Relaxed structures: P31c Ge3N4(10-10) on I-42d CuGaSe2(101)

2 cells of Ge3N4(10-10) on 3 of CuGaSe2(101), with [1-21-3] along [1-3-1]; the film is strained by +4.3% and +2.2% in the plane and −2.1% along its normal. The learned potential PET-MAD placed the film on the substrate, for up to three pairs of terminations. DFT then relaxed up to 6 Å on each side of the interface, with the rest of the substrate held and the rest of the film rigid, and the same atoms of each slab alone.

The interface (30 Cu, 30 Ga, 72 Ge, 96 N and 60 Se atoms), relaxed in r2SCAN+rVV10:
288
Lattice="8.3915 6.1885 0 -8.3915 6.1885 0 0 0 60.48" pbc="T T F"
Se -1.78 1.667 7.674
Se -4.577 7.855 7.674
Se 1.018 7.855 7.674
Cu -0.081 0.382 8.365
Cu -2.878 6.571 8.365
Cu 2.717 6.571 8.365
Cu -0.322 2.949 8.96
Cu -3.119 9.137 8.96
Cu 2.475 9.137 8.96
Se -6.889 5.226 9.257
Se -1.294 5.226 9.257
Se 4.3 5.226 9.257
Ga -5.51 7.199 9.766
Ga 0.085 7.199 9.766
Ga 5.679 7.199 9.766
Se 1.42 2.841 10.511
Se -1.377 9.029 10.511
Se 4.217 9.029 10.511
Ga -2.793 4.752 11.107
Ga 2.802 4.752 11.107
Ga 0.004 10.941 11.107
Se -4.199 6.607 11.746
Se 1.395 6.607 11.746
Se 6.989 6.607 11.746
Cu -0.005 2.265 12.349
Cu -2.803 8.454 12.349
Cu 2.792 8.454 12.349
Se -1.377 4.126 12.973
Se 4.217 4.126 12.973
Se 1.42 10.314 12.973
Cu -5.594 5.989 13.597
Cu 0 5.989 13.597
Cu 5.594 5.989 13.597
Se 1.399 1.654 14.201
Se -1.399 7.842 14.201
Se 4.196 7.842 14.201
Ga -2.797 3.527 14.844
Ga 2.797 3.527 14.844
Ga 0 9.715 14.844
Se -4.217 5.39 15.468
Se 1.377 5.39 15.468
Se 6.971 5.39 15.468
Ga 0 1.065 16.092
Ga -2.797 7.253 16.092
Ga 2.797 7.253 16.092
Se -1.399 2.938 16.735
Se -4.196 9.126 16.735
Se 1.399 9.126 16.735
Cu -5.594 4.791 17.339
Cu 0 4.791 17.339
Cu 5.594 4.791 17.339
Se -6.971 6.654 17.963
Se -1.377 6.654 17.963
Se 4.217 6.654 17.963
Cu -2.797 2.329 18.587
Cu 2.797 2.329 18.587
Cu 0 8.518 18.587
Se -4.196 4.183 19.191
Se 1.399 4.183 19.191
Se -1.399 10.371 19.191
Ga -2.797 6.055 19.834
Ga 2.797 6.055 19.834
Ga 0 12.244 19.834
Se -1.42 1.73 20.458
Se -4.217 7.919 20.458
Se 1.377 7.919 20.458
Ga 0 3.593 21.082
Ga -2.797 9.782 21.082
Ga 2.797 9.782 21.082
Se -6.993 5.466 21.725
Se -1.399 5.466 21.725
Se 4.196 5.466 21.725
Cu -5.594 7.32 22.329
Cu 0 7.32 22.329
Cu 5.594 7.32 22.329
Se 1.42 2.994 22.953
Se -1.377 9.183 22.953
Se 4.217 9.183 22.953
Cu -2.797 4.858 23.577
Cu 2.797 4.858 23.577
Cu 0 11.046 23.577
Se -4.196 6.711 24.182
Se 1.399 6.711 24.182
Se 6.993 6.711 24.182
Ga 0 2.396 24.825
Ga -2.797 8.584 24.825
Ga 2.797 8.584 24.825
Se -1.42 4.259 25.448
Se 4.174 4.259 25.448
Se 1.377 10.447 25.448
Ga -5.594 6.122 26.072
Ga 0 6.122 26.072
Ga 5.594 6.122 26.072
Se 1.441 1.824 26.673
Se -1.38 8.014 26.721
Se 4.146 7.981 26.744
Cu -2.869 3.685 27.284
Cu 2.878 3.659 27.41
Cu 0.127 9.769 27.46
Se 7.084 5.493 27.838
Se 1.397 5.491 27.934
Se -4.231 5.553 27.91
Cu 0.146 1.073 28.584
Cu -2.779 7.41 28.604
Cu 2.701 7.378 28.624
Se -1.271 2.949 28.899
Se -4.289 9.122 29.257
Se 1.36 9.186 29.479
Ga 5.486 4.81 29.55
Ga -0.01 4.82 29.905
Ga -5.7 4.971 29.885
Se 4.138 6.634 30.389
Se -6.843 6.944 30.442
Se -1.354 6.83 30.451
Ga -2.531 2.079 30.773
Se -3.535 4.423 30.794
Se -1.315 10.846 31.364
Ga -0.104 8.612 31.533
Se 1.468 4.306 31.638
Ga 1.31 2.047 32.602
Ge 5.246 4.799 33.047
Ge -1.903 1.766 33.1
Ge -3.467 4.82 33.081
N -0.151 8.285 33.419
N -3.063 9.186 33.467
N -0.193 1.961 33.701
N -3.036 3.115 33.716
N 3.449 4.684 33.699
N -5.212 4.662 33.782
N -2.539 6.185 33.813
N 5.812 6.353 33.831
N -5.733 7.727 33.874
Ge -1.86 7.913 33.876
N 2.577 7.734 34.123
Ge 3.712 2.936 34.352
Ge 3.68 9.137 34.455
Ge 2.867 6.035 34.832
Ge -5.707 6.115 34.839
Ge 0.89 7.933 34.938
Ge 0.177 1.665 35.491
N 1.116 6.104 35.56
Ge -2.579 6.056 35.673
N -7.372 6.166 35.693
Ge 5.91 6.164 35.669
N -1.718 7.743 35.78
N -4.346 6.114 36.128
N -4.301 9.192 36.138
N -1.616 10.754 36.09
N -1.54 1.475 36.2
N -1.62 4.586 36.185
N 4.156 6.087 36.161
N 4.155 9.188 36.209
N 1.165 9.341 36.213
N 1.048 3.127 36.329
Ge 0.194 4.814 36.588
Ge -2.524 9.202 36.649
Ge 0.184 10.928 36.596
Ge -2.475 2.997 36.679
Ge 2.665 2.996 37.271
Ge 2.712 9.189 37.293
Ge -4.69 6.082 37.902
Ge 3.718 6.076 37.908
N -5.673 4.565 38.288
N 2.718 4.565 38.288
N -5.612 7.646 38.298
N 2.78 7.646 38.298
N -0.123 5.137 38.416
N -0.123 11.325 38.416
N -2.485 3.119 38.502
N -2.485 9.308 38.502
N -3.056 6.199 38.817
N 5.335 6.199 38.817
Ge -1.833 4.787 39.073
Ge -1.833 10.976 39.073
Ge 1.337 4.781 39.509
Ge 1.337 10.97 39.509
Ge -2.86 7.878 39.649
Ge 5.531 7.878 39.649
Ge -6.029 7.883 40.083
Ge 2.362 7.883 40.083
N 1.137 3.103 40.34
N 1.137 9.292 40.34
N -6.678 6.214 40.653
N 1.713 6.214 40.653
N -4.32 8.232 40.742
N 4.072 8.232 40.742
N -1.477 1.468 40.866
N -1.414 4.554 40.857
N -1.477 7.656 40.866
N -1.414 10.742 40.857
Ge -0.472 2.982 41.265
Ge -0.471 9.17 41.265
Ge -1.526 6.085 41.891
Ge 6.866 6.085 41.891
Ge -6.729 6.086 42.492
Ge 1.663 6.086 42.492
Ge -4.057 7.865 42.529
Ge 4.334 7.865 42.529
N -3.19 6.202 42.742
N 5.201 6.202 42.742
N -5.845 7.654 43.04
N 2.547 7.654 43.04
N -0.094 2.993 43.054
N -5.846 4.558 43.071
N 2.545 4.558 43.071
N -0.094 6.087 43.059
N -0.094 9.181 43.054
N -0.094 12.275 43.059
N -3.186 3.107 43.376
N -3.186 9.296 43.376
Ge 1.662 2.992 43.622
Ge -4.059 4.769 43.588
Ge 4.332 4.769 43.588
Ge 1.662 9.18 43.622
Ge -1.52 2.992 44.226
Ge -1.521 9.18 44.226
Ge -0.47 6.076 44.849
Ge 7.921 6.076 44.849
N -1.478 4.565 45.247
N -1.478 10.753 45.247
N -1.416 1.458 45.257
N -1.416 7.646 45.257
N -4.319 5.137 45.374
N 4.072 5.137 45.374
N 1.711 3.119 45.46
N 1.711 9.308 45.46
N -7.252 6.199 45.775
N 1.139 6.199 45.775
Ge -6.029 4.787 46.031
Ge 2.363 4.787 46.031
Ge -2.859 4.781 46.467
Ge 5.533 4.781 46.467
Ge 1.336 1.689 46.608
Ge 1.336 7.878 46.608
Ge -1.834 1.694 47.041
Ge -1.834 7.883 47.041
N -3.058 3.103 47.299
N -3.058 9.292 47.299
N -2.483 6.214 47.612
N 5.909 6.214 47.612
N -0.124 2.044 47.7
N -0.124 8.232 47.7
N -5.609 4.554 47.815
N 2.782 4.554 47.815
N -5.672 7.656 47.824
N 2.719 7.656 47.824
Ge 3.695 2.979 48.186
Ge 3.695 9.167 48.186
Ge -5.718 6.101 48.843
Ge 2.674 6.101 48.843
Ge -2.552 6.119 49.436
Ge 5.84 6.119 49.436
Ge 0.172 1.684 49.537
Ge 0.172 7.873 49.537
N -7.277 6.253 49.851
N 1.114 6.253 49.851
N -4.318 9.143 49.948
N 4.074 9.143 49.948
N -1.652 1.486 49.978
N -4.295 6.146 49.98
N 4.096 6.146 49.98
N -1.652 7.675 49.978
N -1.784 4.683 50.302
N -1.784 10.872 50.302
Ge -2.564 3.021 50.382
Ge -2.565 9.21 50.382
N 1.013 3.043 50.504
N 1.013 9.232 50.504
Ge 2.718 2.934 51.201
Ge 0.81 4.895 51.18
Ge 2.718 9.122 51.201
Ge 0.81 11.083 51.18
Ge -4.781 5.985 51.742
Ge 3.61 5.985 51.742
N -5.873 4.598 51.975
N 2.519 4.598 51.975
Ge -1.789 4.961 52.226
Ge 6.603 4.961 52.226
N -2.533 3.162 52.307
N -2.533 9.351 52.307
N -5.154 7.757 52.38
N 3.237 7.757 52.38
N -0.158 5.383 52.603
N -0.158 11.571 52.603
N -3.17 6.092 52.752
N 5.222 6.092 52.752
Ge -3.387 7.901 52.816
Ge 5.004 7.901 52.816

The strained slab of P31c Ge3N4(10-10) alone (72 Ge and 96 N atoms), relaxed in r2SCAN+rVV10:
168
Lattice="8.3915 6.1885 0 -8.3915 6.1885 0 0 0 33.6" pbc="T T F"
Ge -3.374 4.817 7.005
Ge 5.018 4.817 7.005
N -3.144 3.015 7.137
N -3.144 9.204 7.137
N -0.126 2.291 7.248
N -0.127 8.479 7.248
N -5.13 4.662 7.491
N 3.262 4.661 7.49
N -2.53 6.274 7.539
N 5.861 6.274 7.538
Ge -1.766 1.871 7.619
Ge -1.766 8.06 7.619
N -5.868 7.698 7.893
N 2.523 7.698 7.894
Ge 3.627 2.892 8.11
Ge 3.627 9.081 8.11
Ge -5.66 6.028 8.649
Ge 2.732 6.028 8.649
Ge 0.815 1.801 8.69
Ge 0.814 7.99 8.69
N -7.356 6.141 9.367
N 1.036 6.141 9.366
N -1.77 1.585 9.547
Ge -2.552 6.108 9.45
Ge 5.84 6.108 9.45
N -1.77 7.774 9.547
N 4.112 3.036 9.875
N -1.632 4.583 9.887
N -4.302 6.038 9.907
N 4.09 6.039 9.907
N 4.112 9.224 9.875
N -1.632 10.771 9.887
N 1.138 3.17 10.001
N 1.138 9.358 10.001
Ge 0.191 4.784 10.322
Ge 0.191 10.972 10.322
Ge -2.535 3.024 10.416
Ge -2.535 9.212 10.416
Ge 2.69 3.008 11.012
Ge 2.69 9.197 11.012
Ge -4.682 6.075 11.666
Ge 3.71 6.075 11.666
N -5.663 4.566 12.031
N 2.729 4.566 12.031
N -5.601 7.647 12.041
N 2.79 7.647 12.041
N -2.474 3.12 12.244
N -0.113 5.138 12.158
N -2.474 9.309 12.244
N -0.113 11.326 12.158
N -3.046 6.2 12.559
N 5.346 6.2 12.559
Ge -1.823 4.788 12.815
Ge -1.823 10.977 12.815
Ge 1.347 4.782 13.251
Ge 1.348 10.97 13.251
Ge -2.85 7.878 13.392
Ge 5.542 7.878 13.392
Ge -6.019 7.883 13.825
Ge 2.373 7.883 13.825
N 1.148 3.104 14.083
N 1.148 9.292 14.083
N -6.668 6.214 14.396
N 1.724 6.214 14.396
N -4.309 8.233 14.484
N 4.082 8.233 14.484
N -1.466 1.468 14.608
N -1.403 4.555 14.599
N -1.466 7.657 14.608
N -1.403 10.743 14.599
Ge -0.461 2.982 15.007
Ge -0.461 9.171 15.007
Ge -1.515 6.086 15.633
Ge 6.876 6.086 15.633
Ge -6.718 6.087 16.235
Ge 1.673 6.087 16.235
Ge -4.047 7.866 16.272
Ge 4.345 7.866 16.272
N -3.18 6.202 16.485
N 5.211 6.202 16.485
N -0.084 2.994 16.797
N -5.836 4.559 16.813
N 2.556 4.559 16.813
N -0.084 6.087 16.802
N -5.835 7.655 16.782
N 2.557 7.655 16.782
N -0.084 9.182 16.797
N -0.084 12.276 16.802
N -3.175 3.108 17.119
N -3.176 9.297 17.119
Ge -4.049 4.77 17.331
Ge 4.343 4.77 17.331
Ge 1.673 2.993 17.364
Ge 1.673 9.181 17.364
Ge -1.51 2.993 17.969
Ge -1.51 9.181 17.969
Ge -0.46 6.077 18.592
Ge 7.932 6.077 18.592
N -1.405 1.458 18.999
N -1.467 4.566 18.989
N -1.405 7.647 18.999
N -1.467 10.754 18.989
N -4.309 5.138 19.117
N 4.083 5.138 19.117
N 1.721 3.12 19.203
N 1.722 9.309 19.203
N -7.242 6.2 19.517
N 1.15 6.2 19.517
Ge -6.019 4.788 19.774
Ge 2.373 4.788 19.774
Ge -2.848 4.782 20.21
Ge 5.543 4.782 20.21
Ge 1.346 1.69 20.35
Ge 1.346 7.878 20.35
Ge -1.823 1.695 20.784
Ge -1.823 7.883 20.784
N -3.048 3.104 21.041
N -3.048 9.292 21.041
N -0.113 2.045 21.443
N -2.472 6.214 21.354
N 5.919 6.214 21.354
N -0.114 8.233 21.443
N -5.599 4.555 21.558
N 2.792 4.555 21.558
N -5.662 7.657 21.567
N 2.729 7.657 21.567
Ge 3.706 2.98 21.928
Ge 3.706 9.168 21.928
Ge -5.707 6.101 22.585
Ge 2.684 6.101 22.585
Ge -2.541 6.12 23.179
Ge 5.85 6.12 23.179
Ge 0.183 1.685 23.279
Ge 0.183 7.873 23.279
N -7.267 6.253 23.593
N 1.125 6.253 23.593
N -1.642 1.487 23.721
N -4.285 6.146 23.723
N 4.107 6.146 23.723
N -1.642 7.675 23.721
N -4.307 9.144 23.691
N 4.084 9.144 23.691
N -1.774 4.684 24.044
N -1.774 10.872 24.044
Ge -2.554 3.022 24.125
Ge -2.554 9.211 24.125
N 1.023 3.044 24.246
N 1.023 9.232 24.246
Ge 2.729 2.934 24.944
Ge 0.82 4.895 24.923
Ge 2.729 9.123 24.944
Ge 0.82 11.084 24.923
Ge -4.771 5.985 25.484
Ge 3.621 5.985 25.484
N -5.862 4.599 25.718
N 2.529 4.599 25.718
N -2.522 3.163 26.049
Ge -1.778 4.962 25.968
Ge 6.613 4.962 25.968
N -2.522 9.352 26.049
N -5.144 7.758 26.122
N 3.248 7.758 26.122
N -0.148 5.384 26.346
N -0.148 11.572 26.346
N -3.159 6.093 26.495
N 5.232 6.093 26.495
Ge -3.377 7.902 26.559
Ge 5.015 7.902 26.559
